Relaxed structures from a DFT study of Mn at the Σ5 (310)[001] symmetric tilt grain boundary in bcc Mo

They can include metastable forms and reference structures, such as a clean host or a free molecule. Learned potentials proposed many of the starting structures, and made any amorphous part.

A periodic cell (MnMo129, net moment 3 μB), relaxed in r2SCAN with the first 15 atoms held:
130
Lattice="7.8769 4.9818 0 -7.8769 4.9818 0 0 0 26.3914" pbc="T T T"
Mo -4.726 4.444 0
Mo -1.575 4.444 0
Mo 1.575 4.444 0
Mo 4.726 4.444 0
Mo 0 9.426 0
Mo -1.998 1.502 1.194
Mo 1.153 1.502 1.194
Mo -3.573 6.484 1.194
Mo -0.422 6.484 1.194
Mo 2.728 6.484 1.194
Mo -1.153 1.502 25.198
Mo 1.998 1.502 25.198
Mo -2.728 6.484 25.198
Mo 0.422 6.484 25.198
Mo 3.573 6.484 25.198
Mo -3.469 3.498 2.116
Mo -0.319 3.498 2.116
Mo 2.832 3.498 2.117
Mo -1.894 8.48 2.115
Mo 1.256 8.48 2.117
Mo -0.337 0.487 3.114
Mo -5.062 5.469 3.111
Mo -1.912 5.47 3.115
Mo 1.238 5.468 3.111
Mo 4.39 5.468 3.114
Mo -1.903 2.496 4.119
Mo 1.248 2.497 4.12
Mo -3.479 7.476 4.121
Mo -0.328 7.477 4.12
Mo 2.823 7.479 4.12
Mo -6.629 4.482 5.108
Mo -3.478 4.481 5.105
Mo -0.328 4.48 5.104
Mo 2.825 4.48 5.107
Mo 5.975 4.48 5.104
Mo -0.329 1.488 6.101
Mo -5.052 6.469 6.096
Mo -1.904 6.472 6.107
Mo 1.246 6.469 6.094
Mo 4.397 6.47 6.099
Mo -5.054 3.486 7.109
Mo -1.904 3.487 7.106
Mo 1.248 3.485 7.109
Mo 4.399 3.486 7.105
Mo -0.331 8.466 7.102
Mo -6.626 5.477 8.105
Mo -3.478 5.481 8.101
Mo -0.325 5.477 8.097
Mo 2.826 5.477 8.101
Mo 5.976 5.478 8.102
Mo -3.476 2.485 9.084
Mo -0.327 2.483 9.088
Mo 2.826 2.478 9.084
Mo -1.903 7.473 9.116
Mo 1.25 7.456 9.079
Mo -5.056 4.49 10.093
Mo -1.912 4.482 10.092
Mo 1.248 4.483 10.089
Mo 4.389 4.498 10.084
Mo -0.322 9.478 10.07
Mo -1.886 1.451 11.104
Mo 1.265 1.483 11.096
Mo -0.302 6.449 11.073
Mo -3.45 6.462 11.096
Mo 2.84 6.462 11.087
Mo -3.572 3.464 12.004
Mo -0.415 3.479 12.001
Mo 2.768 3.476 11.993
Mn -1.949 8.445 11.975
Mo 1.133 8.457 11.997
Mo -0.014 0.527 13.194
Mo -4.725 5.515 13.192
Mo -1.581 5.535 13.174
Mo 1.573 5.509 13.193
Mo 4.724 5.512 13.225
Mo -2.729 3.483 14.386
Mo 0.417 3.473 14.384
Mo 3.569 3.467 14.384
Mo -1.176 8.452 14.373
Mo 2 8.453 14.379
Mo -1.269 1.481 15.302
Mo 1.885 1.475 15.305
Mo -2.84 6.458 15.308
Mo 0.307 6.468 15.289
Mo 3.466 6.459 15.291
Mo -4.4 4.489 16.299
Mo -1.243 4.492 16.302
Mo 1.905 4.492 16.3
Mo 5.06 4.484 16.3
Mo 0.32 9.465 16.286
Mo -2.828 2.48 17.306
Mo 0.323 2.477 17.306
Mo 3.474 2.48 17.31
Mo -1.252 7.463 17.308
Mo 1.895 7.464 17.308
Mo -5.976 5.479 18.293
Mo -2.823 5.478 18.295
Mo 0.326 5.479 18.291
Mo 3.477 5.478 18.288
Mo 6.626 5.478 18.29
Mo -4.4 3.488 19.284
Mo -1.25 3.487 19.285
Mo 1.901 3.489 19.286
Mo 5.053 3.487 19.286
Mo 0.327 8.471 19.28
Mo 0.325 1.488 20.294
Mo -4.402 6.47 20.294
Mo -1.25 6.47 20.294
Mo 1.901 6.47 20.294
Mo 5.051 6.47 20.294
Mo -5.973 4.48 21.288
Mo -2.822 4.48 21.288
Mo 0.328 4.48 21.287
Mo 3.478 4.481 21.287
Mo 6.629 4.481 21.287
Mo -1.247 2.496 22.272
Mo 1.904 2.496 22.272
Mo -2.822 7.478 22.273
Mo 0.329 7.478 22.271
Mo 3.479 7.478 22.272
Mo 0.335 0.488 23.279
Mo -4.391 5.469 23.279
Mo -1.24 5.47 23.279
Mo 1.911 5.469 23.279
Mo 5.061 5.469 23.279
Mo -2.833 3.498 24.279
Mo 0.318 3.498 24.279
Mo 3.469 3.498 24.278
Mo -1.258 8.48 24.279
Mo 1.893 8.48 24.278

A periodic cell (MnMo129, net moment 2.9 μB), relaxed in r2SCAN with the first 15 atoms held:
130
Lattice="7.8769 4.9818 0 -7.8769 4.9818 0 0 0 26.3914" pbc="T T T"
Mo -4.726 4.444 0
Mo -1.575 4.444 0
Mo 1.575 4.444 0
Mo 4.726 4.444 0
Mo 0 9.426 0
Mo -1.998 1.502 1.194
Mo 1.153 1.502 1.194
Mo -3.573 6.484 1.194
Mo -0.422 6.484 1.194
Mo 2.728 6.484 1.194
Mo -1.153 1.502 25.198
Mo 1.998 1.502 25.198
Mo -2.728 6.484 25.198
Mo 0.422 6.484 25.198
Mo 3.573 6.484 25.198
Mo -3.472 3.496 2.115
Mo -0.321 3.496 2.113
Mo 2.83 3.496 2.115
Mo -1.897 8.478 2.115
Mo 1.255 8.478 2.112
Mo -0.339 0.485 3.112
Mo -5.066 5.465 3.112
Mo -1.914 5.465 3.112
Mo 1.237 5.466 3.112
Mo 4.387 5.465 3.112
Mo -1.905 2.492 4.118
Mo 1.247 2.493 4.12
Mo -3.482 7.473 4.118
Mo -0.332 7.474 4.121
Mo 2.82 7.474 4.118
Mo -6.631 4.475 5.101
Mo -3.481 4.477 5.107
Mo -0.331 4.475 5.102
Mo 2.82 4.475 5.106
Mo 5.971 4.476 5.105
Mo -0.332 1.482 6.1
Mo -5.058 6.464 6.093
Mo -1.909 6.465 6.093
Mo 1.241 6.464 6.098
Mo 4.393 6.465 6.096
Mo -5.059 3.481 7.102
Mo -1.908 3.482 7.1
Mo 1.242 3.482 7.105
Mo 4.393 3.482 7.104
Mo -0.331 8.463 7.104
Mo -6.632 5.468 8.094
Mo -3.48 5.479 8.116
Mo -0.327 5.468 8.098
Mo 2.823 5.475 8.105
Mo 5.97 5.478 8.1
Mo -3.481 2.465 9.085
Mo -0.331 2.472 9.083
Mo 2.814 2.478 9.075
Mo -1.891 7.468 9.063
Mo 1.245 7.451 9.081
Mo -5.075 4.464 10.074
Mo -1.907 4.468 10.069
Mo 1.241 4.486 10.094
Mo 4.381 4.456 10.098
Mo -0.342 9.467 10.093
Mn -3.457 6.426 11.037
Mo -1.885 1.471 11.089
Mo 1.298 1.468 11.078
Mo -0.359 6.459 11.086
Mo 2.831 6.463 11.099
Mo -3.561 3.522 11.986
Mo -0.418 3.473 11.996
Mo 2.713 3.466 12.019
Mo -2.02 8.452 12.022
Mo 1.148 8.453 12.002
Mo -0.006 0.544 13.18
Mo -4.726 5.549 13.225
Mo -1.563 5.496 13.21
Mo 1.575 5.518 13.203
Mo 4.729 5.517 13.186
Mo -2.733 3.469 14.388
Mo 0.419 3.479 14.391
Mo 3.571 3.495 14.393
Mo -1.148 8.461 14.379
Mo 2.004 8.484 14.375
Mo -1.254 1.484 15.31
Mo 1.897 1.486 15.302
Mo -2.833 6.471 15.293
Mo 0.319 6.466 15.308
Mo 3.468 6.471 15.304
Mo -4.386 4.498 16.303
Mo -1.242 4.496 16.305
Mo 1.91 4.499 16.308
Mo 5.066 4.498 16.305
Mo 0.339 9.48 16.302
Mo -2.821 2.487 17.312
Mo 0.329 2.489 17.313
Mo 3.482 2.489 17.307
Mo -1.245 7.468 17.308
Mo 1.906 7.472 17.307
Mo -5.97 5.485 18.293
Mo -2.819 5.484 18.293
Mo 0.331 5.484 18.297
Mo 3.482 5.485 18.295
Mo 6.632 5.483 18.297
Mo -4.396 3.494 19.287
Mo -1.245 3.492 19.287
Mo 1.907 3.493 19.289
Mo 5.058 3.493 19.287
Mo 0.33 8.475 19.287
Mo 0.33 1.492 20.297
Mo -4.396 6.475 20.296
Mo -1.245 6.475 20.296
Mo 1.906 6.475 20.295
Mo 5.056 6.475 20.297
Mo -5.97 4.484 21.289
Mo -2.819 4.484 21.29
Mo 0.332 4.483 21.29
Mo 3.483 4.484 21.29
Mo 6.634 4.483 21.289
Mo -1.244 2.499 22.274
Mo 1.907 2.498 22.274
Mo -2.82 7.481 22.274
Mo 0.331 7.48 22.273
Mo 3.482 7.481 22.274
Mo 0.337 0.489 23.28
Mo -4.389 5.471 23.28
Mo -1.238 5.471 23.28
Mo 1.912 5.471 23.279
Mo 5.063 5.471 23.28
Mo -2.832 3.499 24.28
Mo 0.318 3.499 24.28
Mo 3.469 3.499 24.279
Mo -1.257 8.481 24.279
Mo 1.894 8.48 24.279

A periodic cell (MnMo129, net moment 3.1 μB), relaxed in r2SCAN with the first 15 atoms held:
130
Lattice="7.8769 4.9818 0 -7.8769 4.9818 0 0 0 26.3914" pbc="T T T"
Mo -4.726 4.444 0
Mo -1.575 4.444 0
Mo 1.575 4.444 0
Mo 4.726 4.444 0
Mo 0 9.426 0
Mo -1.998 1.502 1.194
Mo 1.153 1.502 1.194
Mo -3.573 6.484 1.194
Mo -0.422 6.484 1.194
Mo 2.728 6.484 1.194
Mo -1.153 1.502 25.198
Mo 1.998 1.502 25.198
Mo -2.728 6.484 25.198
Mo 0.422 6.484 25.198
Mo 3.573 6.484 25.198
Mo -3.47 3.498 2.114
Mo -0.32 3.498 2.115
Mo 2.831 3.498 2.115
Mo -1.895 8.479 2.113
Mo 1.256 8.48 2.115
Mo -0.338 0.486 3.112
Mo -5.064 5.469 3.113
Mo -1.913 5.468 3.112
Mo 1.238 5.468 3.112
Mo 4.388 5.468 3.113
Mo -1.905 2.496 4.119
Mo 1.245 2.495 4.118
Mo -3.481 7.477 4.119
Mo -0.329 7.477 4.119
Mo 2.822 7.477 4.118
Mo -6.631 4.481 5.103
Mo -3.48 4.479 5.103
Mo -0.329 4.479 5.103
Mo 2.822 4.481 5.103
Mo 5.972 4.48 5.102
Mo -0.332 1.488 6.097
Mo -5.058 6.472 6.097
Mo -1.907 6.469 6.093
Mo 1.244 6.47 6.096
Mo 4.394 6.469 6.097
Mo -5.058 3.488 7.102
Mo -1.906 3.488 7.109
Mo 1.243 3.488 7.104
Mo 4.395 3.487 7.107
Mo -0.331 8.468 7.105
Mo -6.631 5.478 8.101
Mo -3.478 5.475 8.095
Mo -0.33 5.475 8.094
Mo 2.821 5.478 8.103
Mo 5.973 5.479 8.1
Mo -3.48 2.48 9.082
Mo -0.326 2.481 9.084
Mo 2.822 2.482 9.085
Mo -1.901 7.462 9.077
Mo 1.25 7.462 9.079
Mo -5.066 4.486 10.087
Mo -1.912 4.491 10.1
Mo 1.237 4.49 10.092
Mo 4.392 4.494 10.09
Mo -0.339 9.473 10.088
Mo -1.891 1.478 11.099
Mo 1.254 1.475 11.091
Mo -3.479 6.457 11.069
Mo -0.314 6.464 11.061
Mo 2.841 6.461 11.095
Mo -3.565 3.477 12.013
Mo -0.412 3.466 12
Mo 2.733 3.479 12.003
Mo -1.996 8.437 12.001
Mo 1.148 8.441 12.005
Mo 0.008 0.519 13.195
Mo -4.702 5.498 13.203
Mo 1.555 5.497 13.188
Mo 4.722 5.499 13.194
Mn -1.574 5.603 13.195
Mo -2.736 3.466 14.393
Mo 0.415 3.475 14.38
Mo 3.58 3.456 14.389
Mo -1.152 8.435 14.392
Mo 1.996 8.459 14.39
Mo -1.258 1.478 15.293
Mo 1.888 1.48 15.298
Mo -2.834 6.465 15.331
Mo 0.331 6.457 15.323
Mo 3.475 6.458 15.3
Mo -4.389 4.493 16.301
Mo -1.239 4.493 16.293
Mo 1.915 4.488 16.305
Mo 5.064 4.493 16.304
Mo 0.332 9.478 16.301
Mo -2.824 2.483 17.306
Mo 0.33 2.481 17.31
Mo 3.477 2.481 17.313
Mo -1.249 7.463 17.315
Mo 1.905 7.465 17.307
Mo -5.97 5.479 18.29
Mo -2.819 5.477 18.3
Mo 0.329 5.476 18.298
Mo 3.482 5.479 18.292
Mo 6.631 5.48 18.293
Mo -4.395 3.488 19.288
Mo -1.246 3.489 19.283
Mo 1.905 3.489 19.29
Mo 5.056 3.487 19.287
Mo 0.33 8.469 19.285
Mo 0.33 1.488 20.295
Mo -4.396 6.471 20.296
Mo -1.245 6.47 20.298
Mo 1.905 6.472 20.295
Mo 5.056 6.47 20.295
Mo -5.971 4.481 21.289
Mo -2.82 4.478 21.289
Mo 0.331 4.479 21.289
Mo 3.482 4.481 21.289
Mo 6.632 4.48 21.29
Mo -1.245 2.496 22.273
Mo 1.905 2.495 22.275
Mo -2.82 7.477 22.273
Mo 0.331 7.478 22.273
Mo 3.482 7.478 22.274
Mo 0.337 0.487 23.279
Mo -4.389 5.469 23.28
Mo -1.239 5.468 23.28
Mo 1.912 5.469 23.279
Mo 5.063 5.468 23.28
Mo -2.832 3.498 24.279
Mo 0.319 3.498 24.279
Mo 3.47 3.498 24.279
Mo -1.256 8.479 24.28
Mo 1.895 8.479 24.278

A periodic cell (MnMo129, net moment 3.1 μB), relaxed in r2SCAN with the first 15 atoms held:
130
Lattice="7.8769 4.9818 0 -7.8769 4.9818 0 0 0 26.3914" pbc="T T T"
Mo -4.726 4.444 0
Mo -1.575 4.444 0
Mo 1.575 4.444 0
Mo 4.726 4.444 0
Mo 0 9.426 0
Mo -1.998 1.502 1.194
Mo 1.153 1.502 1.194
Mo -3.573 6.484 1.194
Mo -0.422 6.484 1.194
Mo 2.728 6.484 1.194
Mo -1.153 1.502 25.198
Mo 1.998 1.502 25.198
Mo -2.728 6.484 25.198
Mo 0.422 6.484 25.198
Mo 3.573 6.484 25.198
Mo -3.471 3.499 2.115
Mo -0.32 3.497 2.114
Mo 2.83 3.498 2.116
Mo -1.896 8.479 2.116
Mo 1.255 8.479 2.116
Mo -0.338 0.485 3.113
Mo -5.066 5.468 3.114
Mo -1.914 5.468 3.112
Mo 1.236 5.466 3.113
Mo 4.389 5.468 3.113
Mo -1.906 2.494 4.121
Mo 1.244 2.492 4.121
Mo -3.481 7.475 4.118
Mo -0.332 7.478 4.125
Mo 2.817 7.475 4.117
Mo -6.634 4.477 5.103
Mo -3.483 4.477 5.107
Mo -0.331 4.477 5.103
Mo 2.82 4.478 5.107
Mo 5.972 4.476 5.101
Mo -0.334 1.485 6.097
Mo -5.057 6.468 6.096
Mo -1.908 6.467 6.094
Mo 1.242 6.468 6.097
Mo 4.39 6.467 6.096
Mo -5.06 3.481 7.104
Mo -1.907 3.489 7.107
Mo 1.241 3.487 7.105
Mo 4.392 3.483 7.103
Mo -0.335 8.472 7.129
Mo -6.628 5.48 8.092
Mo -3.482 5.474 8.098
Mo -0.332 5.465 8.098
Mo 2.818 5.472 8.098
Mo 5.956 5.486 8.078
Mo -0.331 2.444 9.097
Mo -3.48 2.48 9.081
Mo 2.814 2.477 9.083
Mo -1.92 7.446 9.067
Mo 1.25 7.454 9.078
Mo -5.096 4.488 10.082
Mo -1.919 4.489 10.088
Mo 1.243 4.486 10.086
Mo 4.421 4.49 10.082
Mn -0.357 9.47 10.056
Mo -1.894 1.49 11.098
Mo 1.266 1.48 11.102
Mo -3.467 6.461 11.084
Mo -0.324 6.483 11.062
Mo 2.831 6.462 11.083
Mo -3.577 3.478 11.996
Mo -0.415 3.482 11.997
Mo 2.741 3.483 11.995
Mo 1.157 8.439 12.004
Mo -1.994 8.454 12.004
Mo 0.003 0.517 13.179
Mo -4.726 5.521 13.191
Mo -1.574 5.522 13.189
Mo 1.574 5.511 13.187
Mo 4.731 5.501 13.188
Mo -2.729 3.472 14.38
Mo 0.425 3.469 14.385
Mo 3.57 3.463 14.387
Mo -1.158 8.443 14.383
Mo 1.995 8.449 14.372
Mo -1.257 1.471 15.293
Mo 1.892 1.469 15.304
Mo -2.832 6.455 15.306
Mo 0.32 6.455 15.305
Mo 3.47 6.454 15.301
Mo -4.391 4.485 16.301
Mo -1.239 4.484 16.298
Mo 1.911 4.486 16.302
Mo 5.062 4.487 16.302
Mo 0.336 9.467 16.301
Mo -2.821 2.477 17.305
Mo 0.328 2.477 17.307
Mo 3.479 2.477 17.309
Mo -1.247 7.459 17.307
Mo 1.905 7.46 17.305
Mo -5.973 5.475 18.293
Mo -2.822 5.474 18.293
Mo 0.329 5.474 18.293
Mo 3.481 5.475 18.293
Mo 6.631 5.475 18.291
Mo -4.397 3.484 19.285
Mo -1.246 3.485 19.284
Mo 1.904 3.485 19.286
Mo 5.055 3.485 19.285
Mo 0.329 8.467 19.285
Mo 0.329 1.486 20.295
Mo -4.397 6.468 20.295
Mo -1.246 6.468 20.295
Mo 1.905 6.468 20.294
Mo 5.055 6.468 20.294
Mo -5.97 4.478 21.288
Mo -2.82 4.478 21.288
Mo 0.331 4.478 21.288
Mo 3.482 4.478 21.288
Mo 6.633 4.479 21.288
Mo -1.245 2.494 22.272
Mo 1.905 2.494 22.273
Mo -2.821 7.476 22.273
Mo 0.33 7.476 22.273
Mo 3.481 7.476 22.273
Mo 0.337 0.486 23.279
Mo -4.389 5.468 23.279
Mo -1.239 5.468 23.279
Mo 1.912 5.468 23.279
Mo 5.063 5.468 23.279
Mo -2.832 3.498 24.279
Mo 0.319 3.497 24.278
Mo 3.469 3.498 24.279
Mo -1.257 8.48 24.279
Mo 1.894 8.479 24.279

A periodic cell (MnMo130), relaxed in r2SCAN with the first 15 atoms held:
131
Lattice="7.8769 4.9818 0 -7.8769 4.9818 0 0 0 26.3914" pbc="T T T"
Mo -4.726 4.444 0
Mo -1.575 4.444 0
Mo 1.575 4.444 0
Mo 4.726 4.444 0
Mo 0 9.426 0
Mo -1.998 1.502 1.194
Mo 1.153 1.502 1.194
Mo -3.573 6.484 1.194
Mo -0.422 6.484 1.194
Mo 2.728 6.484 1.194
Mo -1.153 1.502 25.198
Mo 1.998 1.502 25.198
Mo -2.728 6.484 25.198
Mo 0.422 6.484 25.198
Mo 3.573 6.484 25.198
Mo -3.458 3.497 2.103
Mo -0.308 3.497 2.101
Mo 2.842 3.497 2.101
Mo -1.883 8.479 2.102
Mo 1.268 8.478 2.1
Mo -0.323 0.487 3.094
Mo -5.051 5.468 3.095
Mo -1.899 5.467 3.098
Mo 1.251 5.467 3.1
Mo 4.402 5.468 3.098
Mo -1.884 2.496 4.1
Mo 1.267 2.497 4.1
Mo -3.459 7.477 4.096
Mo -0.307 7.479 4.101
Mo 2.842 7.48 4.101
Mo -6.604 4.479 5.076
Mo -3.452 4.482 5.084
Mo -0.302 4.483 5.081
Mo 2.849 4.483 5.08
Mo 6 4.482 5.082
Mo -0.295 1.491 6.064
Mo -5.024 6.469 6.064
Mo -1.872 6.472 6.069
Mo 1.276 6.475 6.073
Mo 4.427 6.475 6.069
Mo -5.022 3.49 7.078
Mo -1.871 3.491 7.074
Mo 1.281 3.493 7.072
Mo 4.439 3.489 7.056
Mo -0.291 8.47 7.079
Mo -6.585 5.475 8.047
Mo -3.43 5.481 8.069
Mo -0.288 5.483 8.075
Mo 2.86 5.49 8.066
Mo 6.018 5.487 8.063
Mo -3.437 2.493 9.047
Mo -0.288 2.49 9.041
Mo 2.873 2.483 9.016
Mo -1.845 7.464 9.04
Mo 1.294 7.463 9.062
Mo 1.288 4.495 10.041
Mo 4.483 4.524 9.985
Mo -5.006 4.479 10.057
Mo -1.864 4.489 10.056
Mo -0.282 9.461 10.053
Mo 1.3 1.442 10.956
Mo -3.395 6.436 11.034
Mo -1.838 1.495 11.068
Mo -0.266 6.453 11.085
Mo 2.863 6.474 11.085
Mo 3.025 3.551 11.788
Mo -3.52 3.458 11.993
Mo -0.374 3.483 11.952
Mo -1.906 8.459 11.971
Mo 1.197 8.47 11.989
Mo -0.012 0.554 13.234
Mn 1.581 2.55 13.194
Mo 1.577 5.412 13.194
Mo -4.708 5.536 13.156
Mo -1.587 5.517 13.204
Mo 4.743 5.519 13.188
Mo -2.817 3.476 14.422
Mo 3.524 3.482 14.444
Mo -1.203 8.441 14.399
Mo 1.955 8.468 14.404
Mo 0.134 3.551 14.604
Mo -2.886 6.478 15.324
Mo 0.29 6.475 15.308
Mo 3.418 6.454 15.307
Mo 1.852 1.442 15.437
Mo -1.329 1.456 15.356
Mo -4.445 4.482 16.34
Mo 5.013 4.491 16.336
Mo 0.279 9.464 16.335
Mo -1.333 4.526 16.405
Mo 1.862 4.497 16.352
Mo -1.288 7.476 17.344
Mo 1.858 7.465 17.33
Mo -2.88 2.483 17.352
Mo 0.28 2.484 17.375
Mo 3.441 2.492 17.352
Mo -6.016 5.477 18.347
Mo -2.866 5.488 18.33
Mo 0.291 5.491 18.327
Mo 3.44 5.485 18.319
Mo 6.583 5.482 18.325
Mo -4.437 3.49 19.314
Mo -1.288 3.491 19.335
Mo 1.869 3.494 19.32
Mo 5.021 3.492 19.318
Mo 0.294 8.473 19.313
Mo 0.296 1.489 20.328
Mo -4.432 6.475 20.328
Mo -1.278 6.476 20.322
Mo 1.873 6.475 20.319
Mo 5.021 6.473 20.323
Mo -5.997 4.479 21.316
Mo -2.846 4.483 21.309
Mo 0.305 4.483 21.312
Mo 3.455 4.484 21.311
Mo 6.605 4.482 21.309
Mo -1.267 2.496 22.297
Mo 1.884 2.497 22.293
Mo -2.842 7.479 22.292
Mo 0.31 7.48 22.292
Mo 3.458 7.48 22.291
Mo 0.324 0.487 23.296
Mo -4.403 5.469 23.298
Mo -1.252 5.469 23.293
Mo 1.899 5.468 23.292
Mo 5.05 5.468 23.293
Mo -2.843 3.498 24.291
Mo 0.308 3.498 24.293
Mo 3.458 3.497 24.293
Mo -1.268 8.479 24.29
Mo 1.883 8.478 24.295

A periodic cell (MnMo130, net moment 1.2 μB), relaxed in r2SCAN with the first 15 atoms held:
131
Lattice="7.8769 4.9818 0 -7.8769 4.9818 0 0 0 26.3914" pbc="T T T"
Mo -4.726 4.444 0
Mo -1.575 4.444 0
Mo 1.575 4.444 0
Mo 4.726 4.444 0
Mo 0 9.426 0
Mo -1.998 1.502 1.194
Mo 1.153 1.502 1.194
Mo -3.573 6.484 1.194
Mo -0.422 6.484 1.194
Mo 2.728 6.484 1.194
Mo -1.153 1.502 25.198
Mo 1.998 1.502 25.198
Mo -2.728 6.484 25.198
Mo 0.422 6.484 25.198
Mo 3.573 6.484 25.198
Mo -3.49 3.487 2.102
Mo -0.339 3.487 2.1
Mo 2.812 3.487 2.102
Mo -1.914 8.469 2.102
Mo 1.236 8.469 2.1
Mo -0.369 0.471 3.095
Mo -5.094 5.452 3.094
Mo -1.943 5.452 3.095
Mo 1.208 5.453 3.097
Mo 4.359 5.452 3.097
Mo -1.951 2.476 4.102
Mo 1.2 2.474 4.1
Mo -3.525 7.457 4.102
Mo -0.376 7.458 4.104
Mo 2.776 7.455 4.1
Mo -6.691 4.452 5.072
Mo -3.539 4.455 5.076
Mo -0.386 4.454 5.076
Mo 2.766 4.457 5.081
Mo 5.913 4.456 5.082
Mo -0.402 1.458 6.065
Mo -5.125 6.44 6.066
Mo -1.975 6.441 6.064
Mo 1.176 6.44 6.072
Mo 4.327 6.438 6.076
Mo -5.141 3.447 7.068
Mo -1.994 3.454 7.076
Mo 1.163 3.457 7.069
Mo 4.315 3.453 7.081
Mo -0.415 8.431 7.08
Mo -6.731 5.428 8.033
Mo -3.575 5.43 8.052
Mo -0.417 5.43 8.05
Mo 2.737 5.436 8.074
Mo 5.874 5.439 8.07
Mo 2.723 2.446 9.025
Mo -0.456 2.459 9.023
Mo -2.007 7.425 9.036
Mo 1.145 7.416 9.046
Mo -3.588 2.434 9.061
Mo -5.205 4.4 10.022
Mo -2.037 4.439 10.063
Mo 1.162 4.442 10.053
Mo 4.293 4.422 10.092
Mo -0.471 9.395 10.068
Mo 1.042 1.49 10.868
Mo -2.016 1.457 11.043
Mo -3.603 6.36 10.988
Mo -0.411 6.364 10.978
Mo 2.751 6.406 11.055
Mo -3.764 3.492 12.046
Mo -0.501 3.496 11.995
Mo 2.662 3.331 12.064
Mo -2.144 8.337 12.065
Mo 0.931 8.261 12.069
Mn -5.71 5.372 12.559
Mo -0.224 0.626 13.127
Mo 1.678 5.508 13.235
Mo 4.709 5.529 13.174
Mo -1.207 5.645 13.305
Mo -3.804 5.913 13.584
Mo -2.589 3.499 14.377
Mo 0.522 3.461 14.385
Mo -1.108 8.538 14.422
Mo 2.145 8.557 14.389
Mo 3.626 3.569 14.461
Mo 2.034 1.517 15.292
Mo 0.465 6.544 15.348
Mo 3.574 6.54 15.333
Mo -1.171 1.52 15.369
Mo -2.6 6.583 15.567
Mo -4.251 4.541 16.337
Mo 1.998 4.543 16.343
Mo 0.459 9.534 16.31
Mo -1.103 4.514 16.351
Mo 5.154 4.569 16.374
Mo -2.723 2.542 17.348
Mo 0.43 2.525 17.342
Mo 2.014 7.52 17.338
Mo 3.564 2.542 17.378
Mo -1.112 7.533 17.382
Mo -5.878 5.529 18.316
Mo 0.432 5.523 18.332
Mo 3.57 5.531 18.329
Mo 6.727 5.522 18.333
Mo -2.722 5.513 18.374
Mo -4.312 3.53 19.317
Mo -1.161 3.522 19.322
Mo 1.981 3.527 19.321
Mo 5.137 3.532 19.334
Mo 0.422 8.517 19.32
Mo 0.398 1.523 20.324
Mo -4.332 6.504 20.33
Mo -1.175 6.505 20.332
Mo 1.972 6.503 20.324
Mo 5.122 6.506 20.324
Mo -5.914 4.508 21.309
Mo -2.764 4.502 21.324
Mo 0.388 4.507 21.313
Mo 3.536 4.51 21.314
Mo 6.688 4.509 21.317
Mo -1.199 2.517 22.293
Mo 1.95 2.517 22.293
Mo -2.776 7.498 22.296
Mo 0.377 7.5 22.293
Mo 3.527 7.5 22.292
Mo 0.366 0.501 23.293
Mo -4.36 5.483 23.296
Mo -1.208 5.483 23.298
Mo 1.941 5.482 23.294
Mo 5.092 5.483 23.293
Mo -2.817 3.502 24.295
Mo 0.335 3.503 24.292
Mo 3.486 3.505 24.29
Mo -1.239 8.486 24.291
Mo 1.91 8.486 24.289
